Relaxed structures: Ima2 Ba2In2O5(100) on I41/amd Mg2NF(001)

1 cell of Ba2In2O5(100) on 2 of Mg2NF(001), with [010] along [110]; the film is strained by −1.4% and −3.8% in the plane and +3.0% along its normal. The learned potential PET-MAD placed the film on the substrate, for up to three pairs of terminations. DFT then relaxed up to 6 Å on each side of the interface, with the rest of the substrate held and the rest of the film rigid, and the same atoms of each slab alone.

The interface (12 Ba, 16 F, 12 In, 32 Mg, 16 N and 30 O atoms), relaxed in r2SCAN+rVV10:
118
Lattice="4.1561 4.1561 0 -4.1561 4.1561 0 0 0 60.48" pbc="T T F"
F -0.002 2.078 7.148
Mg 2.074 2.078 7.087
F -0.002 6.234 7.148
Mg 2.074 6.234 7.087
N -2.082 4.156 7.417
N 2.074 4.156 7.417
Mg -0.003 4.154 7.675
Mg 4.153 4.154 7.675
Mg -2.08 4.155 9.514
Mg 2.076 4.155 9.514
F 2.077 2.076 9.947
N -0.002 4.156 9.89
N 4.155 4.156 9.89
F 2.077 6.233 9.947
Mg -0.002 2.077 10.279
Mg -0.002 6.234 10.279
Mg 0 0 12.021
Mg 0 4.156 12.021
N 0 2.078 12.39
F -2.078 4.156 12.39
F 2.078 4.156 12.39
N 0 6.234 12.39
Mg -2.078 2.078 12.759
Mg 2.078 2.078 12.759
Mg 0 2.078 14.518
Mg 0 6.234 14.518
F 0 0 14.886
N -2.078 2.078 14.886
N 2.078 2.078 14.886
F 0 4.156 14.886
Mg -2.078 4.156 15.255
Mg 2.078 4.156 15.255
Mg -2.078 2.078 17.014
Mg 2.078 2.078 17.014
F 0 2.078 17.383
N -2.078 4.156 17.383
N 2.078 4.156 17.383
F 0 6.234 17.383
Mg 0 0 17.752
Mg 0 4.156 17.752
Mg -2.078 4.156 19.511
Mg 2.078 4.156 19.511
N 0 0 19.88
F -2.078 2.078 19.88
F 2.078 2.078 19.88
N 0 4.156 19.88
Mg 0 2.078 20.248
Mg 0 6.234 20.248
Mg 0.038 4.157 21.935
Mg 4.13 4.157 22.12
F -2.116 4.15 22.199
F 2.098 4.171 22.284
N 0.045 2.156 22.404
N -0.022 6.159 22.385
Mg -2.058 2.134 22.732
Mg -2.074 6.173 22.671
F 3.97 4.128 24.215
Mg 0.001 2.401 24.535
Mg 0.022 6.008 24.469
N -2.057 2.253 24.81
N -2.097 5.913 25.073
F 0.46 4.179 25.321
Mg 2.439 4.571 25.494
Mg -2.795 3.962 25.552
O -0.331 7.972 26.725
In -1.561 6.304 27.043
O -1.824 6.05 28.961
O -1.769 2.246 29.163
Ba -3.861 4.107 29.488
Ba 0.21 4.05 29.587
In -1.818 2.033 31.287
O 2.368 4.086 31.3
O 0.244 6.142 31.352
O 0.285 2.034 31.471
O -1.796 4.127 31.544
In -1.806 6.191 31.569
Ba -3.903 4.068 33.32
Ba 0.324 4.142 33.318
O 2.097 6.089 33.793
O -1.713 6.452 33.792
O 0.279 0.949 35.736
In -1.443 2.144 35.735
O -0.71 4.108 35.734
In -1.91 5.827 35.734
O 2.093 6.091 37.675
O -1.712 6.454 37.675
Ba -3.904 4.068 38.152
Ba 0.326 4.14 38.151
O 0.273 2.013 39.925
O -1.774 4.121 39.92
In -1.805 2.043 40.034
In -1.804 6.199 40.033
O 2.381 4.121 40.145
O 0.274 6.17 40.142
Ba -3.833 4.142 41.915
Ba 0.253 4.068 41.916
O -1.713 2.296 42.388
O -2.059 6.089 42.389
O 3.446 4.108 44.33
O 0.279 5.105 44.332
In 2.246 5.827 44.331
In -1.443 6.301 44.331
O -1.712 2.297 46.271
O -2.064 6.091 46.272
Ba -3.83 4.14 46.747
Ba 0.252 4.068 46.748
O 2.352 4.105 48.515
In -1.799 6.199 48.523
O 0.262 6.189 48.482
O -1.755 4.149 48.727
In -1.796 2.047 48.755
O 0.307 2.033 48.755
Ba 0.347 4.18 50.494
Ba -3.884 4.066 50.68
O 2.144 6.082 50.834
O -1.618 6.344 51.105
In -2.099 5.907 52.988
O -3.472 4.639 53.385

The strained slab of Ima2 Ba2In2O5(100) alone (12 Ba, 12 In and 30 O atoms), relaxed in r2SCAN+rVV10:
54
Lattice="4.1561 4.1561 0 -4.1561 4.1561 0 0 0 40.32" pbc="T T F"
O -0.121 7.922 6.545
In -1.322 6.665 7.223
O -1.965 5.989 8.914
O -1.709 2.244 9.346
Ba -3.772 4.15 9.598
Ba 0.2 4.028 9.682
In -1.804 2.02 11.433
O 2.389 4.075 11.415
O 0.251 6.132 11.458
O 0.306 2.034 11.627
O -1.797 4.133 11.666
In -1.787 6.197 11.731
Ba -3.888 4.069 13.45
Ba 0.339 4.143 13.448
O 2.112 6.09 13.923
O -1.698 6.453 13.922
O 0.294 0.949 15.866
In -1.428 2.145 15.865
O -0.695 4.109 15.864
In -1.895 5.828 15.864
O 2.108 6.092 17.805
O -1.697 6.454 17.805
Ba -3.889 4.069 18.282
Ba 0.341 4.141 18.281
O 0.288 2.014 20.055
O -1.759 4.122 20.05
In -1.79 2.044 20.164
In -1.789 6.199 20.163
O 2.396 4.122 20.275
O 0.289 6.17 20.272
Ba -3.817 4.143 22.044
Ba 0.268 4.069 22.046
O -1.698 2.296 22.518
O -2.044 6.09 22.519
O 3.461 4.109 24.46
O 0.294 5.106 24.462
In 2.261 5.828 24.46
In -1.428 6.301 24.461
O -1.697 2.298 26.401
O -2.049 6.092 26.401
Ba -3.815 4.141 26.877
Ba 0.267 4.069 26.878
O 2.366 4.106 28.645
O 0.277 6.189 28.611
In -1.784 6.2 28.653
In -1.781 2.048 28.885
O 0.322 2.034 28.885
O -1.74 4.15 28.856
Ba 0.362 4.181 30.623
Ba -3.87 4.067 30.809
O 2.159 6.083 30.964
O -1.603 6.345 31.235
In -2.084 5.908 33.117
O -3.457 4.64 33.514
